Relaxed structures from a DFT study of an adlayer of CH3O on Si-terminated NbSi2(10-12)

They can include metastable forms and reference structures, such as a clean host or a free molecule. Learned potentials proposed many of the starting structures, and made any amorphous part.

A slab (CH3Nb27OSi60), relaxed in rev-vdW-DF2 with the first 45 atoms held:
92
Lattice="14.3393 0 0 -4.658 10.7008 0 0 0 25" pbc="T T F"
Si 10.837 1.617 6
Si 6.56 2.243 6.037
Si -0.275 5.184 6
Si 9.787 5.81 6.037
Si 2.952 8.751 6
Si -1.325 9.377 6.037
Si 13.782 0.504 6.487
Si 2.67 4.071 6.487
Si 5.897 7.638 6.487
Nb 8.364 0.541 6.881
Si 4.105 1.081 6.863
Nb 11.592 4.108 6.881
Si 7.332 4.648 6.863
Nb 0.479 7.674 6.881
Si 10.559 8.215 6.863
Nb 0.284 2.986 7.313
Nb 3.511 6.553 7.313
Nb 6.738 10.12 7.313
Nb 1.702 0.082 7.744
Nb 4.929 3.648 7.744
Nb 8.156 7.215 7.744
Si 9.119 3.031 7.763
Si -1.993 6.598 7.763
Si 1.234 10.165 7.763
Si 12.238 1.901 8.138
Si 1.126 5.468 8.138
Si 4.353 9.035 8.138
Si 6.803 2.023 8.588
Si 2.526 2.649 8.626
Si 10.03 5.59 8.588
Si 5.753 6.216 8.626
Si -1.082 9.157 8.588
Si 8.981 9.783 8.626
Si 9.748 0.911 9.076
Si -1.364 4.478 9.076
Si 1.863 8.045 9.076
Nb 4.331 0.947 9.47
Si 0.071 1.487 9.451
Nb 7.558 4.514 9.47
Si 3.298 5.054 9.451
Nb 10.785 8.081 9.47
Si 6.525 8.621 9.451
Nb 10.589 3.393 9.901
Nb -0.523 6.96 9.901
Nb 2.704 10.526 9.901
Nb 12.005 0.497 10.319
Si 5.078 3.42 10.32
Nb 0.891 4.059 10.308
Si 8.307 6.995 10.318
Nb 4.118 7.625 10.313
Si -2.8 10.557 10.318
Si 8.219 2.29 10.708
Si 11.441 5.877 10.714
Si 0.332 9.439 10.713
Si 12.837 3.066 11.166
Si 5.962 6.004 11.232
Si 1.724 6.629 11.18
Si 4.953 10.201 11.194
Si 2.728 2.429 11.252
Si 9.182 9.569 11.253
Si 5.701 1.326 11.716
Si 8.943 4.896 11.707
Si -2.18 8.461 11.702
Nb 0.315 1.381 12.031
Nb 3.54 4.943 12.034
Nb 6.765 8.513 12.034
Si 10.461 1.895 12.189
Si -0.677 5.463 12.187
Si 2.569 9.017 12.21
Nb 3.349 0.202 12.407
Nb 6.556 3.789 12.414
Nb 9.8 7.345 12.399
Nb 7.957 0.843 12.856
Si 1.152 3.79 12.941
Nb 11.197 4.444 12.901
Nb 0.07 8 12.858
Si 12.293 0.207 12.957
Si 4.4 7.318 12.956
Si 4.197 2.635 13.21
Si 7.38 6.227 13.216
Si -3.681 9.765 13.207
Si 12.863 2.609 13.549
Si 8.793 3.183 13.546
Si 1.691 6.153 13.575
Si -2.214 6.889 13.606
Si 4.857 9.65 13.582
Si 1.021 10.411 13.596
O 9.838 4.027 14.635
H 10.644 2.7 16.038
C 10.138 3.676 16.002
H 10.799 4.454 16.403
H 9.199 3.641 16.573

A slab (CH3Nb27OSi60), relaxed in rev-vdW-DF2 with the first 45 atoms held:
92
Lattice="14.3393 0 0 -4.658 10.7008 0 0 0 25" pbc="T T F"
Si 10.837 1.617 6
Si 6.56 2.243 6.037
Si -0.275 5.184 6
Si 9.787 5.81 6.037
Si 2.952 8.751 6
Si -1.325 9.377 6.037
Si 13.782 0.504 6.487
Si 2.67 4.071 6.487
Si 5.897 7.638 6.487
Nb 8.364 0.541 6.881
Si 4.105 1.081 6.863
Nb 11.592 4.108 6.881
Si 7.332 4.648 6.863
Nb 0.479 7.674 6.881
Si 10.559 8.215 6.863
Nb 0.284 2.986 7.313
Nb 3.511 6.553 7.313
Nb 6.738 10.12 7.313
Nb 1.702 0.082 7.744
Nb 4.929 3.648 7.744
Nb 8.156 7.215 7.744
Si 9.119 3.031 7.763
Si -1.993 6.598 7.763
Si 1.234 10.165 7.763
Si 12.238 1.901 8.138
Si 1.126 5.468 8.138
Si 4.353 9.035 8.138
Si 6.803 2.023 8.588
Si 2.526 2.649 8.626
Si 10.03 5.59 8.588
Si 5.753 6.216 8.626
Si -1.082 9.157 8.588
Si 8.981 9.783 8.626
Si 9.748 0.911 9.076
Si -1.364 4.478 9.076
Si 1.863 8.045 9.076
Nb 4.331 0.947 9.47
Si 0.071 1.487 9.451
Nb 7.558 4.514 9.47
Si 3.298 5.054 9.451
Nb 10.785 8.081 9.47
Si 6.525 8.621 9.451
Nb 10.589 3.393 9.901
Nb -0.523 6.96 9.901
Nb 2.704 10.526 9.901
Nb 12.005 0.497 10.319
Si 5.078 3.42 10.32
Nb 0.891 4.059 10.309
Si 8.307 6.995 10.318
Nb 4.118 7.625 10.313
Si -2.8 10.557 10.319
Si 8.218 2.29 10.708
Si 11.44 5.877 10.714
Si 0.332 9.439 10.713
Si 12.837 3.067 11.167
Si 5.962 6.005 11.232
Si 1.724 6.629 11.18
Si 4.953 10.202 11.195
Si 2.728 2.429 11.252
Si 9.182 9.569 11.252
Si 5.701 1.326 11.716
Si 8.943 4.897 11.707
Si -2.18 8.461 11.702
Nb 0.315 1.381 12.031
Nb 3.54 4.943 12.034
Nb 6.765 8.514 12.034
Si 10.461 1.895 12.188
Si -0.677 5.462 12.187
Si 2.569 9.017 12.21
Nb 3.349 0.202 12.408
Nb 6.555 3.79 12.413
Nb 9.8 7.345 12.399
Nb 7.957 0.843 12.857
Si 1.154 3.79 12.941
Nb 11.196 4.443 12.901
Nb 0.07 7.999 12.857
Si 12.294 0.208 12.956
Si 4.4 7.317 12.956
Si 4.196 2.635 13.21
Si 7.381 6.228 13.216
Si -3.681 9.765 13.207
Si 12.864 2.61 13.55
Si 8.791 3.184 13.545
Si 1.691 6.153 13.575
Si -2.214 6.889 13.607
Si 4.856 9.649 13.581
Si 1.022 10.41 13.596
O 9.838 4.023 14.636
H 10.611 2.662 16.025
C 10.14 3.656 15.999
H 10.833 4.408 16.395
H 9.208 3.652 16.581

A slab (CH3Nb27OSi60), relaxed in rev-vdW-DF2 with the first 45 atoms held:
92
Lattice="14.3393 0 0 -4.658 10.7008 0 0 0 25" pbc="T T F"
Si 10.837 1.617 6
Si 6.56 2.243 6.037
Si -0.275 5.184 6
Si 9.787 5.81 6.037
Si 2.952 8.751 6
Si -1.325 9.377 6.037
Si 13.782 0.504 6.487
Si 2.67 4.071 6.487
Si 5.897 7.638 6.487
Nb 8.364 0.541 6.881
Si 4.105 1.081 6.863
Nb 11.592 4.108 6.881
Si 7.332 4.648 6.863
Nb 0.479 7.674 6.881
Si 10.559 8.215 6.863
Nb 0.284 2.986 7.313
Nb 3.511 6.553 7.313
Nb 6.738 10.12 7.313
Nb 1.702 0.082 7.744
Nb 4.929 3.648 7.744
Nb 8.156 7.215 7.744
Si 9.119 3.031 7.763
Si -1.993 6.598 7.763
Si 1.234 10.165 7.763
Si 12.238 1.901 8.138
Si 1.126 5.468 8.138
Si 4.353 9.035 8.138
Si 6.803 2.023 8.588
Si 2.526 2.649 8.626
Si 10.03 5.59 8.588
Si 5.753 6.216 8.626
Si -1.082 9.157 8.588
Si 8.981 9.783 8.626
Si 9.748 0.911 9.076
Si -1.364 4.478 9.076
Si 1.863 8.045 9.076
Nb 4.331 0.947 9.47
Si 0.071 1.487 9.451
Nb 7.558 4.514 9.47
Si 3.298 5.054 9.451
Nb 10.785 8.081 9.47
Si 6.525 8.621 9.451
Nb 10.589 3.393 9.901
Nb -0.523 6.96 9.901
Nb 2.704 10.526 9.901
Nb 12.006 0.495 10.307
Si 5.088 3.426 10.333
Nb 0.894 4.061 10.311
Si 8.33 6.999 10.322
Nb 4.123 7.629 10.303
Si -2.801 10.561 10.319
Si 8.225 2.301 10.704
Si 11.451 5.869 10.709
Si 0.336 9.439 10.707
Si 2.731 2.434 11.237
Si 12.841 3.075 11.183
Si 1.719 6.645 11.185
Si 9.184 9.565 11.25
Si 4.945 10.204 11.172
Si 5.939 5.98 11.257
Si 5.71 1.345 11.7
Si 8.918 4.873 11.747
Si -2.174 8.471 11.708
Nb 0.315 1.383 12.035
Nb 3.523 4.956 12.031
Nb 6.747 8.534 12.03
Si 10.492 1.88 12.176
Si -0.641 5.467 12.213
Si 2.567 9.037 12.219
Nb 3.359 0.215 12.4
Nb 9.833 7.337 12.41
Nb 6.587 3.763 12.456
Si 12.284 0.228 12.949
Nb 7.965 0.884 12.861
Nb 11.2 4.454 12.869
Si 4.356 7.372 12.925
Nb 0.081 8.029 12.866
Si 1.17 3.788 12.951
Si 4.158 2.643 13.218
Si 7.483 6.337 13.152
Si -3.694 9.771 13.211
Si 12.816 2.597 13.581
Si 9.014 3.181 13.593
Si 1.667 6.154 13.579
Si -2.182 6.862 13.594
Si 4.939 9.756 13.578
Si 1.032 10.444 13.601
O 6.879 5.16 14.259
H 5.137 5.531 15.343
C 6.203 5.319 15.521
H 6.312 4.379 16.077
H 6.666 6.145 16.079

A slab (CH3Nb27OSi60), relaxed in rev-vdW-DF2 with the first 45 atoms held:
92
Lattice="14.3393 0 0 -4.658 10.7008 0 0 0 25" pbc="T T F"
Si 10.837 1.617 6
Si 6.56 2.243 6.037
Si -0.275 5.184 6
Si 9.787 5.81 6.037
Si 2.952 8.751 6
Si -1.325 9.377 6.037
Si 13.782 0.504 6.487
Si 2.67 4.071 6.487
Si 5.897 7.638 6.487
Nb 8.364 0.541 6.881
Si 4.105 1.081 6.863
Nb 11.592 4.108 6.881
Si 7.332 4.648 6.863
Nb 0.479 7.674 6.881
Si 10.559 8.215 6.863
Nb 0.284 2.986 7.313
Nb 3.511 6.553 7.313
Nb 6.738 10.12 7.313
Nb 1.702 0.082 7.744
Nb 4.929 3.648 7.744
Nb 8.156 7.215 7.744
Si 9.119 3.031 7.763
Si -1.993 6.598 7.763
Si 1.234 10.165 7.763
Si 12.238 1.901 8.138
Si 1.126 5.468 8.138
Si 4.353 9.035 8.138
Si 6.803 2.023 8.588
Si 2.526 2.649 8.626
Si 10.03 5.59 8.588
Si 5.753 6.216 8.626
Si -1.082 9.157 8.588
Si 8.981 9.783 8.626
Si 9.748 0.911 9.076
Si -1.364 4.478 9.076
Si 1.863 8.045 9.076
Nb 4.331 0.947 9.47
Si 0.071 1.487 9.451
Nb 7.558 4.514 9.47
Si 3.298 5.054 9.451
Nb 10.785 8.081 9.47
Si 6.525 8.621 9.451
Nb 10.589 3.393 9.901
Nb -0.523 6.96 9.901
Nb 2.704 10.526 9.901
Nb 12.01 0.492 10.334
Si 5.087 3.429 10.317
Nb 0.894 4.057 10.307
Si 8.301 6.995 10.314
Nb 4.118 7.627 10.302
Si -2.786 10.562 10.35
Si 8.221 2.303 10.707
Si 11.466 5.859 10.7
Si 0.353 9.421 10.691
Si 9.278 9.573 11.139
Si 2.768 2.466 11.222
Si 12.852 3.036 11.183
Si 5.95 6.007 11.246
Si 1.718 6.631 11.168
Si 4.948 10.191 11.172
Si 5.704 1.32 11.697
Si 8.938 4.88 11.707
Si -2.176 8.435 11.681
Nb 3.54 4.964 12.04
Nb 0.344 1.343 12.098
Nb 6.784 8.519 12.059
Si 10.412 1.94 12.181
Si -0.659 5.481 12.216
Si 2.57 9.042 12.219
Nb 6.58 3.774 12.393
Nb 9.798 7.285 12.39
Nb 3.337 0.248 12.454
Nb 7.957 0.896 12.867
Si 1.124 3.864 12.931
Nb 11.205 4.443 12.851
Si 4.407 7.424 12.932
Nb 0.068 8.052 12.864
Si 12.188 0.297 13.002
Si 4.266 2.661 13.213
Si 7.407 6.16 13.21
Si 9.262 9.459 13.519
Si 12.844 2.651 13.612
Si 8.916 3.303 13.618
Si 1.763 6.256 13.577
Si -2.186 6.846 13.606
Si 5.036 9.868 13.585
Si 1.022 10.455 13.612
O 1.669 0.513 13.678
C 1.662 0.873 15.067
H 1.928 1.938 15.177
H 0.652 0.703 15.476
H 2.39 0.251 15.608

A slab (CH3Nb27OSi60), relaxed in rev-vdW-DF2 with the first 45 atoms held:
92
Lattice="14.3393 0 0 -4.658 10.7008 0 0 0 25" pbc="T T F"
Si 10.837 1.617 6
Si 6.56 2.243 6.037
Si -0.275 5.184 6
Si 9.787 5.81 6.037
Si 2.952 8.751 6
Si -1.325 9.377 6.037
Si 13.782 0.504 6.487
Si 2.67 4.071 6.487
Si 5.897 7.638 6.487
Nb 8.364 0.541 6.881
Si 4.105 1.081 6.863
Nb 11.592 4.108 6.881
Si 7.332 4.648 6.863
Nb 0.479 7.674 6.881
Si 10.559 8.215 6.863
Nb 0.284 2.986 7.313
Nb 3.511 6.553 7.313
Nb 6.738 10.12 7.313
Nb 1.702 0.082 7.744
Nb 4.929 3.648 7.744
Nb 8.156 7.215 7.744
Si 9.119 3.031 7.763
Si -1.993 6.598 7.763
Si 1.234 10.165 7.763
Si 12.238 1.901 8.138
Si 1.126 5.468 8.138
Si 4.353 9.035 8.138
Si 6.803 2.023 8.588
Si 2.526 2.649 8.626
Si 10.03 5.59 8.588
Si 5.753 6.216 8.626
Si -1.082 9.157 8.588
Si 8.981 9.783 8.626
Si 9.748 0.911 9.076
Si -1.364 4.478 9.076
Si 1.863 8.045 9.076
Nb 4.331 0.947 9.47
Si 0.071 1.487 9.451
Nb 7.558 4.514 9.47
Si 3.298 5.054 9.451
Nb 10.785 8.081 9.47
Si 6.525 8.621 9.451
Nb 10.589 3.393 9.901
Nb -0.523 6.96 9.901
Nb 2.704 10.526 9.901
Nb 12.007 0.493 10.307
Si 5.074 3.417 10.321
Nb 0.891 4.062 10.306
Si 8.319 6.988 10.324
Si -2.809 10.552 10.32
Nb 4.13 7.631 10.366
Si 8.216 2.31 10.713
Si 11.444 5.872 10.712
Si 0.313 9.443 10.714
Si 2.72 2.423 11.24
Si 12.838 3.066 11.171
Si 6.011 5.963 11.154
Si 1.74 6.659 11.215
Si 4.975 10.27 11.2
Si 9.188 9.561 11.251
Si 5.692 1.329 11.714
Si 8.937 4.889 11.701
Si -2.189 8.459 11.716
Nb 0.307 1.379 12.032
Nb 3.525 4.928 12.039
Nb 6.767 8.51 12.035
Si 10.467 1.903 12.195
Si -0.654 5.467 12.204
Si 2.501 9.033 12.17
Nb 3.338 0.205 12.403
Nb 6.572 3.767 12.407
Nb 9.8 7.334 12.416
Si 12.298 0.211 12.941
Nb 7.947 0.9 12.882
Si 1.146 3.763 12.942
Nb 11.191 4.45 12.866
Nb 0.061 8.013 12.876
Si 4.731 6.994 13.069
Si 4.173 2.626 13.208
Si 7.387 6.2 13.229
Si -3.697 9.762 13.222
Si 4.619 9.306 13.367
Si 12.837 2.618 13.562
Si 8.916 3.303 13.595
Si 1.599 6.087 13.589
Si -2.212 6.854 13.604
Si 0.982 10.436 13.595
O 4.306 10.432 14.62
H 10.63 0.788 15.325
C 9.789 0.192 15.71
H 5.513 10.025 16.266
H 9.155 0.807 16.361

A slab (C4H12Nb27O4Si60), relaxed in rev-vdW-DF2 with the first 45 atoms held:
107
Lattice="14.3393 0 0 -4.658 10.7008 0 0 0 25" pbc="T T F"
Si 10.837 1.617 6
Si 6.56 2.243 6.037
Si -0.275 5.184 6
Si 9.787 5.81 6.037
Si 2.952 8.751 6
Si -1.325 9.377 6.037
Si 13.782 0.504 6.487
Si 2.67 4.071 6.487
Si 5.897 7.638 6.487
Nb 8.364 0.541 6.881
Si 4.105 1.081 6.863
Nb 11.592 4.108 6.881
Si 7.332 4.648 6.863
Nb 0.479 7.674 6.881
Si 10.559 8.215 6.863
Nb 0.284 2.986 7.313
Nb 3.511 6.553 7.313
Nb 6.738 10.12 7.313
Nb 1.702 0.082 7.744
Nb 4.929 3.648 7.744
Nb 8.156 7.215 7.744
Si 9.119 3.031 7.763
Si -1.993 6.598 7.763
Si 1.234 10.165 7.763
Si 12.238 1.901 8.138
Si 1.126 5.468 8.138
Si 4.353 9.035 8.138
Si 6.803 2.023 8.588
Si 2.526 2.649 8.626
Si 10.03 5.59 8.588
Si 5.753 6.216 8.626
Si -1.082 9.157 8.588
Si 8.981 9.783 8.626
Si 9.748 0.911 9.076
Si -1.364 4.478 9.076
Si 1.863 8.045 9.076
Nb 4.331 0.947 9.47
Si 0.071 1.487 9.451
Nb 7.558 4.514 9.47
Si 3.298 5.054 9.451
Nb 10.785 8.081 9.47
Si 6.525 8.621 9.451
Nb 10.589 3.393 9.901
Nb -0.523 6.96 9.901
Nb 2.704 10.526 9.901
Nb 12.009 0.493 10.341
Si 5.085 3.427 10.303
Nb 0.892 4.057 10.31
Si 8.295 6.996 10.293
Nb 4.11 7.627 10.303
Si -2.801 10.558 10.338
Si 8.214 2.296 10.709
Si 11.459 5.852 10.705
Si 0.355 9.415 10.691
Si 2.768 2.481 11.209
Si 12.852 3.017 11.161
Si 5.953 6.015 11.229
Si 1.719 6.614 11.154
Si 9.266 9.584 11.159
Si 4.947 10.172 11.151
Si 5.704 1.332 11.701
Si 8.93 4.889 11.708
Si -2.165 8.457 11.673
Nb 3.545 4.956 12.04
Nb 6.788 8.506 12.044
Nb 0.351 1.345 12.088
Si 10.382 1.91 12.153
Si -0.699 5.467 12.186
Si 2.54 9.017 12.18
Nb 3.311 0.278 12.424
Nb 6.549 3.793 12.38
Nb 9.753 7.303 12.36
Nb 7.948 0.836 12.878
Si 1.109 3.87 12.935
Nb 11.19 4.392 12.869
Si 4.426 7.406 12.929
Nb 0.06 7.997 12.88
Si 12.193 0.301 13.027
Si 4.241 2.676 13.225
Si 7.355 6.176 13.227
Si -2.348 6.778 13.532
Si 12.949 2.676 13.58
Si 8.801 3.195 13.55
Si 1.813 6.25 13.555
Si 9.199 9.418 13.574
Si 5.118 9.869 13.559
Si 0.907 10.347 13.553
O 1.656 0.534 13.674
O -1.352 7.671 14.647
O 6.613 0.465 14.67
O 9.82 4.05 14.662
C 1.651 0.893 15.056
H 1.935 1.955 15.168
H 0.638 0.735 15.466
H 2.371 0.261 15.6
H -0.564 6.23 15.95
C 6.953 0.015 15.99
H 10.635 2.658 15.996
C 10.14 3.643 16
C -1.026 7.229 15.975
H 2.741 9.709 15.951
H 7.685 0.723 16.402
H 10.824 4.393 16.42
H -0.312 7.95 16.398
H 6.046 0.006 16.614
H 9.216 3.601 16.597
H -1.945 7.207 16.582

A slab (C4H12Nb27O4Si60), relaxed in rev-vdW-DF2 with the first 45 atoms held:
107
Lattice="14.3393 0 0 -4.658 10.7008 0 0 0 25" pbc="T T F"
Si 10.837 1.617 6
Si 6.56 2.243 6.037
Si -0.275 5.184 6
Si 9.787 5.81 6.037
Si 2.952 8.751 6
Si -1.325 9.377 6.037
Si 13.782 0.504 6.487
Si 2.67 4.071 6.487
Si 5.897 7.638 6.487
Nb 8.364 0.541 6.881
Si 4.105 1.081 6.863
Nb 11.592 4.108 6.881
Si 7.332 4.648 6.863
Nb 0.479 7.674 6.881
Si 10.559 8.215 6.863
Nb 0.284 2.986 7.313
Nb 3.511 6.553 7.313
Nb 6.738 10.12 7.313
Nb 1.702 0.082 7.744
Nb 4.929 3.648 7.744
Nb 8.156 7.215 7.744
Si 9.119 3.031 7.763
Si -1.993 6.598 7.763
Si 1.234 10.165 7.763
Si 12.238 1.901 8.138
Si 1.126 5.468 8.138
Si 4.353 9.035 8.138
Si 6.803 2.023 8.588
Si 2.526 2.649 8.626
Si 10.03 5.59 8.588
Si 5.753 6.216 8.626
Si -1.082 9.157 8.588
Si 8.981 9.783 8.626
Si 9.748 0.911 9.076
Si -1.364 4.478 9.076
Si 1.863 8.045 9.076
Nb 4.331 0.947 9.47
Si 0.071 1.487 9.451
Nb 7.558 4.514 9.47
Si 3.298 5.054 9.451
Nb 10.785 8.081 9.47
Si 6.525 8.621 9.451
Nb 10.589 3.393 9.901
Nb -0.523 6.96 9.901
Nb 2.704 10.526 9.901
Nb 12.003 0.497 10.316
Si 5.083 3.425 10.316
Nb 0.889 4.063 10.319
Si 8.32 7.005 10.308
Nb 4.119 7.631 10.308
Si -2.804 10.56 10.306
Si 8.215 2.293 10.704
Si 11.448 5.862 10.714
Si 0.329 9.432 10.71
Si 2.742 2.446 11.214
Si 12.843 3.064 11.167
Si 5.939 5.999 11.237
Si 1.72 6.628 11.169
Si 9.196 9.58 11.227
Si 4.947 10.195 11.168
Si 5.704 1.353 11.705
Si 8.929 4.892 11.736
Si -2.172 8.479 11.703
Nb 0.325 1.376 12.03
Nb 3.537 4.95 12.021
Nb 6.757 8.528 12.024
Si 10.458 1.857 12.148
Si -0.683 5.45 12.176
Si 2.526 9.015 12.182
Nb 3.327 0.239 12.393
Nb 6.55 3.789 12.421
Nb 9.808 7.365 12.393
Nb 7.943 0.827 12.878
Nb 11.186 4.396 12.877
Si 4.346 7.338 12.939
Nb 0.065 7.969 12.88
Si 12.316 0.177 12.963
Si 1.201 3.744 12.964
Si 7.462 6.334 13.144
Si 4.098 2.666 13.237
Si -3.737 9.787 13.222
Si 12.816 2.528 13.544
Si 8.863 3.123 13.486
Si -2.301 6.758 13.545
Si 0.904 10.326 13.545
Si 1.696 6.095 13.551
Si 4.929 9.668 13.557
O 6.856 5.191 14.296
O 6.637 0.372 14.677
O 9.789 4 14.659
O -1.233 7.508 14.679
H 5.07 5.664 15.271
C 6.125 5.446 15.504
H 5.867 2.044 15.658
H -1.925 9.21 15.67
C 6.351 1.081 15.887
H 10.56 2.537 15.947
C -1.51 8.214 15.895
C 10.11 3.542 15.981
H 6.576 6.299 16.032
H 6.185 4.544 16.13
H 7.306 1.252 16.404
H 10.83 4.25 16.413
H -0.56 8.317 16.439
H 5.684 0.474 16.519
H -2.229 7.639 16.497
H 9.191 3.523 16.589

A slab (C4H12Nb27O4Si60), relaxed in rev-vdW-DF2 with the first 45 atoms held:
107
Lattice="14.3393 0 0 -4.658 10.7008 0 0 0 25" pbc="T T F"
Si 10.837 1.617 6
Si 6.56 2.243 6.037
Si -0.275 5.184 6
Si 9.787 5.81 6.037
Si 2.952 8.751 6
Si -1.325 9.377 6.037
Si 13.782 0.504 6.487
Si 2.67 4.071 6.487
Si 5.897 7.638 6.487
Nb 8.364 0.541 6.881
Si 4.105 1.081 6.863
Nb 11.592 4.108 6.881
Si 7.332 4.648 6.863
Nb 0.479 7.674 6.881
Si 10.559 8.215 6.863
Nb 0.284 2.986 7.313
Nb 3.511 6.553 7.313
Nb 6.738 10.12 7.313
Nb 1.702 0.082 7.744
Nb 4.929 3.648 7.744
Nb 8.156 7.215 7.744
Si 9.119 3.031 7.763
Si -1.993 6.598 7.763
Si 1.234 10.165 7.763
Si 12.238 1.901 8.138
Si 1.126 5.468 8.138
Si 4.353 9.035 8.138
Si 6.803 2.023 8.588
Si 2.526 2.649 8.626
Si 10.03 5.59 8.588
Si 5.753 6.216 8.626
Si -1.082 9.157 8.588
Si 8.981 9.783 8.626
Si 9.748 0.911 9.076
Si -1.364 4.478 9.076
Si 1.863 8.045 9.076
Nb 4.331 0.947 9.47
Si 0.071 1.487 9.451
Nb 7.558 4.514 9.47
Si 3.298 5.054 9.451
Nb 10.785 8.081 9.47
Si 6.525 8.621 9.451
Nb 10.589 3.393 9.901
Nb -0.523 6.96 9.901
Nb 2.704 10.526 9.901
Nb 12.002 0.496 10.315
Si 5.083 3.424 10.316
Nb 0.888 4.062 10.321
Si 8.318 7.005 10.308
Nb 4.117 7.63 10.309
Si -2.804 10.56 10.305
Si 8.216 2.294 10.705
Si 11.446 5.861 10.713
Si 0.327 9.432 10.71
Si 2.744 2.445 11.213
Si 12.843 3.065 11.169
Si 5.939 5.997 11.237
Si 1.719 6.63 11.169
Si 9.194 9.58 11.229
Si 4.946 10.196 11.165
Si 5.702 1.351 11.712
Si 8.929 4.89 11.738
Si -2.173 8.479 11.712
Nb 0.324 1.373 12.031
Nb 3.536 4.949 12.022
Nb 6.755 8.527 12.026
Si 10.455 1.86 12.146
Si -0.682 5.445 12.163
Si 2.524 9.013 12.171
Nb 3.321 0.239 12.392
Nb 6.553 3.789 12.421
Nb 9.802 7.364 12.389
Nb 7.945 0.823 12.873
Nb 11.19 4.399 12.881
Si 4.346 7.331 12.941
Nb 0.069 7.967 12.879
Si 12.309 0.176 12.962
Si 1.21 3.728 12.968
Si 7.46 6.333 13.146
Si 4.097 2.664 13.24
Si -3.739 9.783 13.227
Si 12.812 2.521 13.546
Si 8.864 3.122 13.491
Si 1.674 6.073 13.544
Si -2.299 6.755 13.536
Si 0.905 10.326 13.542
Si 4.917 9.659 13.55
O 6.853 5.178 14.286
O 6.583 0.469 14.664
O 9.79 4.006 14.659
O -1.287 7.594 14.665
H 5.088 5.697 15.275
C 6.124 5.398 15.503
C 6.899 0.049 15.998
H 10.609 2.598 15.976
C 10.097 3.573 15.992
H -0.506 6.201 16.016
C -0.985 7.192 16.008
H 2.698 9.747 15.991
H 6.118 4.452 16.063
H 6.622 6.184 16.09
H 7.617 0.772 16.413
H 10.759 4.325 16.442
H -0.294 7.936 16.429
H 5.979 0.043 16.602
H 9.164 3.499 16.573
H -1.915 7.17 16.596

A slab (C4H12Nb27O4Si60), relaxed in rev-vdW-DF2 with the first 45 atoms held:
107
Lattice="14.3393 0 0 -4.658 10.7008 0 0 0 25" pbc="T T F"
Si 10.837 1.617 6
Si 6.56 2.243 6.037
Si -0.275 5.184 6
Si 9.787 5.81 6.037
Si 2.952 8.751 6
Si -1.325 9.377 6.037
Si 13.782 0.504 6.487
Si 2.67 4.071 6.487
Si 5.897 7.638 6.487
Nb 8.364 0.541 6.881
Si 4.105 1.081 6.863
Nb 11.592 4.108 6.881
Si 7.332 4.648 6.863
Nb 0.479 7.674 6.881
Si 10.559 8.215 6.863
Nb 0.284 2.986 7.313
Nb 3.511 6.553 7.313
Nb 6.738 10.12 7.313
Nb 1.702 0.082 7.744
Nb 4.929 3.648 7.744
Nb 8.156 7.215 7.744
Si 9.119 3.031 7.763
Si -1.993 6.598 7.763
Si 1.234 10.165 7.763
Si 12.238 1.901 8.138
Si 1.126 5.468 8.138
Si 4.353 9.035 8.138
Si 6.803 2.023 8.588
Si 2.526 2.649 8.626
Si 10.03 5.59 8.588
Si 5.753 6.216 8.626
Si -1.082 9.157 8.588
Si 8.981 9.783 8.626
Si 9.748 0.911 9.076
Si -1.364 4.478 9.076
Si 1.863 8.045 9.076
Nb 4.331 0.947 9.47
Si 0.071 1.487 9.451
Nb 7.558 4.514 9.47
Si 3.298 5.054 9.451
Nb 10.785 8.081 9.47
Si 6.525 8.621 9.451
Nb 10.589 3.393 9.901
Nb -0.523 6.96 9.901
Nb 2.704 10.526 9.901
Nb 12.004 0.497 10.308
Si 5.098 3.428 10.312
Nb 0.893 4.065 10.304
Si 8.311 6.997 10.316
Nb 4.115 7.627 10.306
Si -2.783 10.574 10.323
Si 8.221 2.29 10.701
Si 11.446 5.862 10.702
Si 0.333 9.44 10.706
Si 12.828 3.074 11.168
Si 5.973 6.01 11.22
Si 1.722 6.631 11.151
Si 9.17 9.568 11.233
Si 4.951 10.202 11.182
Si 2.711 2.421 11.252
Si 5.694 1.315 11.743
Si 8.937 4.925 11.715
Si -2.175 8.47 11.725
Nb 0.285 1.4 12.016
Nb 3.53 4.961 12.026
Nb 6.758 8.515 12.026
Si 2.575 8.998 12.141
Si 10.444 1.889 12.191
Si -0.658 5.438 12.157
Nb 3.371 0.207 12.433
Nb 6.578 3.797 12.403
Nb 9.784 7.365 12.422
Si 12.237 0.203 12.941
Nb 7.953 0.842 12.853
Si 1.143 3.795 12.932
Nb 11.184 4.405 12.88
Si 4.413 7.332 12.948
Nb 0.082 7.998 12.886
Si 4.25 2.757 13.147
Si 7.336 6.232 13.243
Si -3.661 9.916 13.159
Si 8.819 3.19 13.529
Si 1.775 6.196 13.548
Si -2.248 6.705 13.495
Si 12.806 2.537 13.558
Si 4.867 9.657 13.58
Si 1.12 10.326 13.587
O 3.662 1.599 14.286
O 10.068 8.75 14.291
O -1.314 7.611 14.645
O 9.821 4.015 14.672
H 1.895 2.003 15.313
H 8.3 9.299 15.262
C 2.958 1.796 15.519
C 9.321 8.959 15.498
H -0.486 6.191 15.944
H 10.615 2.596 15.99
C 10.127 3.584 16.006
C -0.975 7.177 15.973
H 9.274 7.999 16.032
H 3.054 0.873 16.109
H 3.405 2.638 16.068
H 9.833 9.712 16.118
H 10.814 4.322 16.443
H -0.282 7.917 16.396
H 9.197 3.535 16.592
H -1.893 7.126 16.579
